Relaxed structures: amorphous Zn65In25Al10 oxide

A learned potential made each cell by melting and quenching, and DFT then relaxed it at 0 K.

A cell of the glass, with its volume free (Al5In11O54Zn30), relaxed in r2SCAN+rVV10:
100
Lattice="10.582 0 0 0 10.582 0 0 0 10.582" pbc="T T T"
Al 2.287 1.856 0.068
Zn 1.83 4.962 0.126
Zn 5.091 0.579 0.237
O 9.529 9.065 0.242
In 4.618 6.742 0.285
O 0.128 4.093 0.401
O 6.611 10.05 0.642
O 8.453 1.897 0.943
Zn 2.528 9.63 1.141
O 3.234 5.474 1.333
O 6.349 7.418 1.263
O 0.667 6.993 1.426
O 7.771 4.609 1.556
In 9.75 5.536 1.615
O 3.746 8.148 1.579
In 10.426 2.479 1.708
O 4.137 0.152 1.886
O 2.091 2.022 1.851
O 5.013 3.164 1.883
Zn 8.142 0.414 2.123
Zn 10.079 8.63 2.059
In 5.526 9.161 2.278
Zn 2.352 7.007 2.363
Zn 7.179 6.29 2.536
O 1.146 9.576 2.53
Zn 3.895 1.792 2.839
O 8.316 9.221 2.756
Zn 4.117 4.691 2.88
In 6.845 3.391 2.978
O 9.979 1.137 3.202
O 10.442 4.138 3.204
O 8.966 6.699 3.228
Zn 1.268 0.68 3.583
O 7.279 1.452 3.595
O 5.844 5.345 3.594
O 2.711 7.307 4.28
Zn 1.32 8.685 4.256
O 5.667 9.299 4.301
Zn 1.362 3.834 4.399
Zn 9.011 2.106 4.528
O 4.654 1.869 4.63
O 3.287 4.318 4.563
In 8.315 8.727 4.71
O 7.98 3.859 4.821
In 9.367 5.47 4.893
O 2.576 10.184 4.885
Zn 6.181 0.636 5.001
O 1.41 2.027 5.057
Zn 6.208 6.077 5.345
O 10.353 8.801 5.335
In 3.949 8.74 5.413
Zn 2.687 5.874 5.604
Zn 3.113 1.249 5.721
O 0.743 5.379 5.68
O 7.927 6.969 5.695
Zn 4.773 3.504 5.797
O 7.409 9.939 6.155
O 5.059 7.286 6.391
O 9.209 2.252 6.465
Zn 0.48 1.755 6.739
Al 7.743 3.579 6.72
O 6.14 4.612 6.719
O 6.656 2.044 6.75
Al 0.463 8.912 6.94
O 2.162 8.302 7.025
O 8.919 5.004 7.126
Zn 8.166 0.761 7.179
O 3.679 2.396 7.23
Zn 6.182 8.823 7.259
O 4.653 10.145 7.345
O 3.292 5.136 7.434
Zn 0.225 5.11 7.559
Zn 8.5 6.907 7.642
O 0.669 10.578 7.561
Zn 5.25 1.423 7.932
O 1.009 3.279 7.927
Zn 5.293 6.003 7.975
Al 2.743 3.583 8.108
O 10.015 8.089 8.094
Zn 2.521 6.781 8.227
O 6.932 7.646 8.566
In 3.082 9.538 8.63
O 8.456 0.51 9.035
O 8.26 3.335 9.092
O 1.097 5.919 9.143
O 4.042 7.618 9.094
Zn 10.187 3.165 9.323
In 10.404 10.364 9.503
O 5.945 1.969 9.75
O 5.641 5.183 9.803
O 3.338 0.65 9.9
Al 7.732 1.845 9.93
O 2.979 3.368 9.891
Zn 0.102 7.464 9.976
O 1.561 9.129 10.019
Zn 7.624 4.935 10.113
O 0.571 1.59 10.263
O 8.829 6.449 10.375
In 7.652 8.341 10.404
Zn 4.942 3.533 10.547

A cell of the glass, with its volume free (Al4In12O54Zn30), relaxed in r2SCAN+rVV10:
100
Lattice="10.8121 0 0 0 10.8121 0 0 0 10.8121" pbc="T T T"
In 1.709 0.034 0.072
Zn 8.371 4.795 0.079
Zn 8.241 1.718 0.325
Zn 5.157 3.01 0.449
Zn 4.283 8.853 0.424
O 9.936 5.909 0.477
O 6.326 4.753 0.579
Zn 6.313 10.684 0.589
O 0.533 9.218 0.693
O 3.812 7.077 1.119
Zn 9.417 9.519 1.121
Zn 2.539 2.788 1.255
O 8.682 3.249 1.369
O 8.063 0.149 1.504
Zn 5.592 6.288 1.636
O 0.987 3.812 1.665
O 4.734 10.256 1.746
O 6.384 8.005 1.968
O 1.738 1.015 2.054
O 4.287 2.581 2.149
Zn 10.358 5.4 2.348
Zn 2.667 6.955 2.646
Zn 3.625 0.747 2.652
In 7.356 4.055 2.735
O 8.553 5.749 3.047
O 9.119 8.933 2.992
In 0.445 2.37 3.157
O 0.874 6.599 3.192
Zn 7.796 7.483 3.175
O 5.677 5.138 3.313
Zn 8.434 10.773 3.416
In 5.511 9.198 3.498
Zn 4.169 3.639 3.748
O 3.317 5.41 3.82
Zn 10.477 7.951 3.887
O 3.844 7.881 4.044
O 10.528 4.174 4.147
O 10.036 0.956 4.199
O 2.155 2.925 4.435
O 4.069 10.739 4.385
Al 4.849 6.287 4.517
O 7.934 3.337 4.561
O 6.845 10.573 4.59
In 1.486 5.106 4.707
O 6.297 7.425 4.699
Zn 9.029 5.216 4.959
O 0.805 8.82 5.151
In 2.772 9.335 5.213
O 5.022 2.849 5.397
O 9.349 7.16 5.408
Zn 5.272 0.933 5.535
Zn 9.25 2.254 5.494
Zn 10.795 10.535 5.588
O 4.637 5.517 6.164
Zn 7.472 7.205 6.214
In 1.823 2.141 6.3
Zn 7.024 3.458 6.259
O 1.815 0.128 6.418
O 7.89 5.232 6.648
O 1.777 5.872 6.589
In 7.513 10.395 6.629
O 10.698 2.687 6.715
O 7.846 1.735 6.838
Al 4.543 3.852 6.759
Zn 10.475 7.882 6.828
O 9.482 9.965 6.861
O 3.418 8.675 7.056
Zn 3.412 6.73 7.205
O 5.605 0.298 7.412
O 6.891 8.537 7.524
O 3.146 3.131 7.563
O 5.841 3.603 7.95
Zn 0.884 5.299 8.143
Al 8.653 5.357 8.226
O 10.068 6.336 8.189
Zn 1.943 9.889 8.155
In 4.921 9.282 8.347
O 0.508 8.673 8.364
Zn 6.769 1.68 8.59
In 10.152 2.255 8.675
O 4.482 6.831 8.87
Zn 9.854 10.15 8.85
O 0.631 0.586 9.134
O 8.887 3.879 9.142
O 1.037 3.584 9.21
Al 2.758 3.104 9.299
In 5.706 5.195 9.311
O 7.521 6.177 9.327
O 8.669 0.961 9.388
Zn 7.415 8.12 9.47
O 3.169 9.687 9.766
O 1.465 6.151 9.888
O 3.861 4.26 10.114
In 10.789 7.603 10.116
O 9.042 8.821 10.124
O 5.946 9.206 10.152
Zn 3.255 6.27 10.293
O 2.912 1.799 10.429
O 6.267 1.681 10.492
Zn 0.522 4.638 10.792

A cell of the glass, with its volume free (Al5In11O53Zn29), relaxed in r2SCAN+rVV10:
98
Lattice="10.6509 0 0 0 10.6509 0 0 0 10.6509" pbc="T T T"
Zn 0.148 4.465 0.115
O 7.603 1.328 0.237
O 8.076 8.664 0.2
Zn 3.644 10.16 0.193
O 5.852 6.516 0.334
O 10.223 0.291 0.367
Zn 1.274 1.202 0.763
O 3.074 7.981 0.945
Zn 5.829 1.231 0.987
O 5.449 9.869 1.008
Zn 3.645 3.278 1.052
O 0.474 7.934 1.054
O 8.616 5.964 1.206
Zn 8.411 3.863 1.385
Zn 4.358 6.815 1.728
O 2.356 10.373 1.68
Zn 8.822 0.727 1.887
O 0.751 5.009 1.888
O 2.162 2.43 1.956
O 9.651 2.488 1.967
Zn 6.954 6.299 2.101
Zn 10.207 6.569 2.13
Al 1.675 8.754 2.132
O 4.905 2.161 2.394
O 4.069 4.974 2.362
O 7.216 4.397 2.839
Zn 3.296 1.026 2.947
Zn 5.978 9.491 2.863
Zn 2.32 5.654 3.012
O 7.683 10.374 3.034
In 0.612 3.178 3.117
O 5.767 7.473 3.087
O 0.436 9.543 3.3
O 2.145 7.581 3.493
In 5.317 3.739 3.61
O 9.678 6.45 4.013
O 4.49 10.249 4.044
O 1.979 4.352 4.406
O 1.931 1.434 4.489
Al 0.835 0.051 4.589
In 8.291 4.911 4.613
O 9.926 3.601 4.737
Zn 8.427 10.307 4.743
Zn 3.17 8.905 4.754
Zn 5.497 6.898 4.937
In 0.208 7.955 4.869
O 9.952 0.81 4.964
O 6.044 4.964 5.171
O 4.786 2.308 5.269
Al 5.043 0.532 5.485
Zn 0.443 4.973 5.575
O 1.522 9.475 5.696
In 2.788 2.94 5.812
O 6.725 0.072 5.986
O 3.996 7.629 5.957
O 9.345 8.991 6.03
O 6.803 7.418 6.259
In 10.285 2.19 6.425
O 0.886 6.628 6.449
O 8.573 5.016 6.667
O 3.929 10.54 6.715
Zn 5.414 4.054 6.826
Zn 2.809 6.322 6.814
O 1.007 3.62 6.922
O 3.548 4.573 7.002
Al 7.452 6.177 7.284
In 7.635 8.978 7.287
Zn 7.354 1.23 7.427
Zn 10.509 9.715 7.525
O 0.8 0.709 7.574
Al 2.531 0.407 7.8
In 4.303 8.73 7.789
O 3.087 2.076 7.868
O 8.86 2.407 7.852
O 6.179 2.64 7.984
Zn 10.403 6.641 8.067
O 6.316 5.299 8.271
O 8.496 7.09 8.388
O 8.567 10.5 8.367
Zn 7.732 3.879 8.565
In 2.098 3.838 8.711
O 3.516 6.974 8.673
O 6.077 9.127 8.776
O 0.243 8.415 8.924
O 2.866 9.787 9.036
Zn 4.656 2.346 9.055
O 0.942 5.633 9.355
Zn 4.827 5.686 9.495
In 9.55 1.844 9.769
O 3.818 4.104 9.942
In 1.886 7.531 9.933
O 0.85 2.706 10.045
Zn 7.47 10.296 9.99
O 8.89 3.894 10.143
Zn 8.207 6.795 10.234
O 4.162 1.426 10.592
Zn 6.032 8.371 10.639
Zn 9.972 9.076 10.591

A cell of the glass, with its volume free (Al4In12O54Zn30), relaxed in r2SCAN+rVV10:
100
Lattice="10.7514 0 0 0 10.7514 0 0 0 10.7514" pbc="T T T"
O 5.725 7.839 0.098
Zn 4.014 1.631 0.231
O 5.871 4.738 0.24
O 6.762 10.47 0.397
O 8.905 1.962 0.46
In 9.942 5.242 0.51
In 7.15 3.191 0.566
Zn 1.583 7.538 0.583
In 4.04 5.052 1.081
Zn 1.582 2.229 1.273
Zn 7.124 8.551 1.26
O 5.676 1.944 1.367
O 2.615 8.904 1.393
Zn 9.594 10.464 1.362
O 0.237 3.62 1.625
O 8.299 4.617 1.602
O 0.364 6.497 1.763
Zn 4.318 8.172 1.813
O 3.106 1.181 1.901
Al 6.208 0.354 2.08
O 8.828 8.738 2.058
O 2.896 3.824 2.217
O 0.172 0.715 2.305
Zn 9.564 2.434 2.271
O 5.733 9.371 2.465
Zn 2.114 10.37 2.471
O 4.516 6.446 2.567
O 7.889 0.599 2.824
Zn 4.265 2.588 3.041
In 1.259 4.786 3.127
In 9.565 7.058 3.162
Zn 7.504 4.703 3.406
O 5.387 0.788 3.759
Zn 8.563 9.81 3.821
O 8.74 3.08 3.926
O 5.986 3.57 3.892
O 7.621 6.577 3.989
Zn 5.666 6.598 4.095
Zn 0.502 1.186 4.178
O 10.211 5.407 4.215
In 7.11 1.861 4.45
Zn 5.523 9.679 4.434
O 1.919 10.553 4.457
O 0.681 3.048 4.558
O 9.909 8.541 4.619
O 3.589 2.587 4.922
O 2.236 5.32 4.859
Zn 3.563 0.706 5.022
Al 9.91 3.874 4.998
O 4.791 8.065 5.154
O 7.336 9.575 5.346
O 10.102 0.585 5.693
Zn 2.203 3.611 5.778
Zn 5.08 3.601 5.792
O 5.075 5.585 5.824
In 3.283 6.734 5.798
Zn 8.446 7.867 5.825
In 0.515 9.6 5.95
O 4.598 10.508 6.376
O 7.361 1.549 6.487
O 1.976 8.243 6.516
O 9.588 3.517 6.646
Zn 8.419 10.617 6.732
O 7.053 4.172 6.82
Zn 5.871 8.731 6.844
Zn 0.051 1.932 7.042
Al 6.362 5.723 7.044
O 7.202 7.251 7.109
O 9.568 8.998 7.3
Zn 3.154 9.691 7.391
Zn 5.64 1.029 7.468
O 4.568 2.631 7.513
O 1.676 2.941 7.533
Al 8.104 2.915 7.491
O 1.546 10.749 7.703
O 2.612 5.914 7.786
Zn 1.519 7.412 8.193
Zn 2.877 1.61 8.341
O 4.374 8.436 8.285
O 6.832 10.248 8.293
O 9.315 1.668 8.358
O 5.579 5.664 8.622
Zn 5.274 3.703 8.991
In 2.007 4.379 9.117
Zn 4.026 6.707 9.084
O 7.079 2.705 9.158
In 9.373 8.264 9.201
O 4.14 0.5 9.417
Zn 0.751 10.474 9.498
O 10.745 4.398 9.581
O 0.741 8.268 9.637
In 7.969 0.7 9.686
In 5.346 9.61 9.757
Zn 10.365 2.486 9.883
O 3.581 3.421 10.12
O 1.257 1.487 10.172
Zn 6.734 6.252 10.159
O 9.6 10.115 10.191
O 8.612 6.715 10.267
O 2.784 6.153 10.511

A cell of the glass, with its volume free (Al5In11O54Zn30), relaxed in r2SCAN+rVV10:
100
Lattice="10.7303 0 0 0 10.7303 0 0 0 10.7303" pbc="T T T"
O 6.002 1.191 0.081
O 1.353 6.813 0.135
O 4.7 7.246 0.134
Zn 1.252 10.56 0.062
Al 7.865 3.889 0.194
O 0.665 1.659 0.283
Zn 2.166 3.001 0.38
O 8.5 2.269 0.504
In 5.138 3.232 0.586
O 8.307 10.121 0.664
Zn 4.299 0.522 0.857
Zn 3.693 8.662 0.893
Al 7.484 0.911 0.965
In 0.156 5.142 0.977
O 3.939 4.783 1.3
O 7.16 7.35 1.251
O 6.735 4.356 1.518
O 0.768 9.588 1.634
Zn 10.195 2.151 1.709
Zn 1.326 7.803 1.937
O 1.52 3.759 2.044
In 5.281 6.244 1.955
O 4.231 1.985 2.106
Zn 9.732 9.989 2.059
O 4.786 9.817 2.186
Zn 8.695 7.057 2.321
O 10.551 6.688 2.403
O 3.156 7.505 2.422
In 6.717 9.125 2.4
O 9.647 3.872 2.478
O 6.987 0.649 2.65
O 9.875 0.911 3.202
Zn 7.843 4.22 3.195
In 3.131 3.232 3.347
O 8.609 8.88 3.261
Zn 5.212 0.753 3.576
O 5.739 7.451 3.645
Zn 0.261 3.708 3.866
O 8.292 5.966 3.893
Zn 8.137 1.516 4.031
In 3.805 8.614 4.066
Zn 0.834 0.457 4.195
Zn 10.184 6.217 4.298
O 2.423 10.192 4.322
O 4.404 4.567 4.428
O 1.573 2.329 4.487
O 6.984 3.058 4.452
O 1.071 5.331 4.805
O 4.392 1.965 4.93
Zn 6.942 6.765 5.039
O 5.118 9.995 5.046
In 9.031 9.365 5.227
Al 5.455 3.344 5.268
O 9.828 3.084 5.523
Zn 2.964 5.378 5.451
O 7.785 0.349 5.58
O 3.062 7.34 5.639
Zn 3.487 0.396 5.708
O 10.061 7.617 5.738
O 10.512 10.645 5.937
Zn 1.141 7.205 6.052
Zn 1.05 2.874 6.281
O 7.475 8.276 6.292
O 7.667 5.328 6.415
Al 9.105 4.26 6.582
In 6.272 10.005 6.836
In 9.096 1.36 6.906
O 5.531 3.803 6.998
O 2.323 4.14 6.982
O 2.736 10.265 7.295
O 10.165 5.352 7.442
Zn 3.221 8.264 7.392
In 8.741 6.973 7.454
Zn 0.885 10.555 7.564
O 8.26 3.203 7.747
O 5.239 0.898 7.809
O 0.293 1.799 7.758
Al 6.9 4.457 7.972
O 1.578 7.292 7.971
O 4.974 8.724 8.107
In 3.873 3.597 8.236
O 7.972 0.221 8.344
Zn 1.247 5.344 8.267
O 6.996 6.123 8.733
Zn 4.016 10.519 8.786
Zn 6.638 1.599 8.94
O 3.881 5.552 8.886
Zn 5.251 7 8.992
O 9.205 7.879 9.276
O 0.246 9.875 9.262
Zn 0.116 2.603 9.416
Zn 0.508 7.924 9.488
O 6.583 3.602 9.628
Zn 8.998 9.845 9.562
O 1.023 4.232 9.898
O 3.627 2.512 9.965
Zn 7.974 6.779 10.331
O 3.169 10.164 10.486
Zn 3.104 5.978 10.612
O 9.025 5.147 10.688

A cell of the glass, with its volume free (Al4In12O54Zn30), relaxed in r2SCAN+rVV10:
100
Lattice="10.6775 0 0 0 10.6775 0 0 0 10.6775" pbc="T T T"
Zn 4.659 8.155 0.065
O 10.633 1.822 0.393
O 7.094 5.787 0.368
Zn 8.866 1.168 0.523
Zn 6.962 3.783 0.466
Zn 1.933 7.13 0.526
Zn 8.992 6.173 0.714
Zn 0.623 3.867 0.766
O 5.011 4.035 0.761
O 2.359 2.764 0.95
O 2.835 10.338 1.03
Zn 5.304 5.885 1.259
Zn 1.459 1.025 1.444
O 5.356 1.24 1.44
O 3.723 7.104 1.368
O 0.733 8.237 1.474
O 5.944 9.056 1.478
O 8.032 2.672 1.621
Zn 9.648 8.906 1.593
In 4.092 2.858 2.232
O 8.706 10.603 2.169
O 10.426 4.81 2.382
O 8.736 7.284 2.352
In 4.35 10.228 2.5
In 6.994 1.108 2.742
Zn 6.934 7.946 2.762
Zn 9.094 3.554 2.999
O 5.69 6.438 3.05
O 0.846 0.093 3.068
Zn 1.573 8.69 3.098
O 3.27 4.476 3.217
Zn 1.409 4.937 3.288
Zn 3.725 6.495 3.444
O 3.605 1.377 3.595
Zn 9.503 6.273 3.738
Zn 9.777 0.391 3.83
O 1.825 6.851 3.902
O 6.208 2.606 3.997
O 5.904 10.439 3.998
O 3.09 9.377 4.167
Zn 2.045 0.729 4.418
O 9.499 2.289 4.493
O 8.257 4.775 4.474
O 7.23 7.757 4.836
In 6.373 5.742 4.857
Zn 5.028 1.406 5.113
Zn 7.707 2.899 5.212
Zn 3.297 4.091 5.176
O 1.319 4.311 5.236
O 4.346 5.736 5.346
Zn 5.997 9.17 5.407
O 9.987 6.877 5.52
O 9.618 10.207 5.508
Zn 1.203 6.329 5.677
Al 3.307 9.299 5.929
O 1.408 1.257 6.159
In 0.078 2.887 6.153
In 8.7 8.495 6.187
O 4.227 2.886 6.305
O 4.081 0.134 6.408
Zn 8.789 5.606 6.527
O 4.55 8.214 6.582
O 7.084 2.016 6.782
O 6.869 5.169 6.845
O 1.807 8.98 6.805
Zn 0.386 10.368 6.87
O 7.024 9.678 7.022
Zn 4.141 6.298 7.158
O 10.044 4.456 7.374
O 2.157 6.332 7.409
In 3.091 1.609 7.583
In 5.789 3.436 7.669
In 8.177 0.554 7.828
O 9.832 1.878 8.005
O 8.447 7.096 7.962
Zn 5.416 9.256 8.068
O 9.667 9.618 8.081
Al 1.818 7.898 8.19
O 1.84 3.252 8.535
O 4.744 5.196 8.635
In 0.789 5.208 8.744
O 1.948 0.372 8.927
Zn 9.061 3.527 8.871
In 6.782 6.039 8.938
O 4.562 2.298 9.044
O 0.353 7.344 8.962
Al 9.487 8.12 8.977
O 7.23 3.769 9.214
Zn 0.674 1.783 9.294
O 6.029 7.932 9.411
O 2.763 8.35 9.593
O 4.652 10.187 9.585
O 7.514 0.465 9.923
In 3.452 3.917 9.964
Al 2.944 10.084 9.982
Zn 5.589 1.106 10.197
O 9.896 4.759 10.241
O 1.943 5.312 10.508
O 8.819 8.284 10.561
Zn 7.121 9.241 10.56
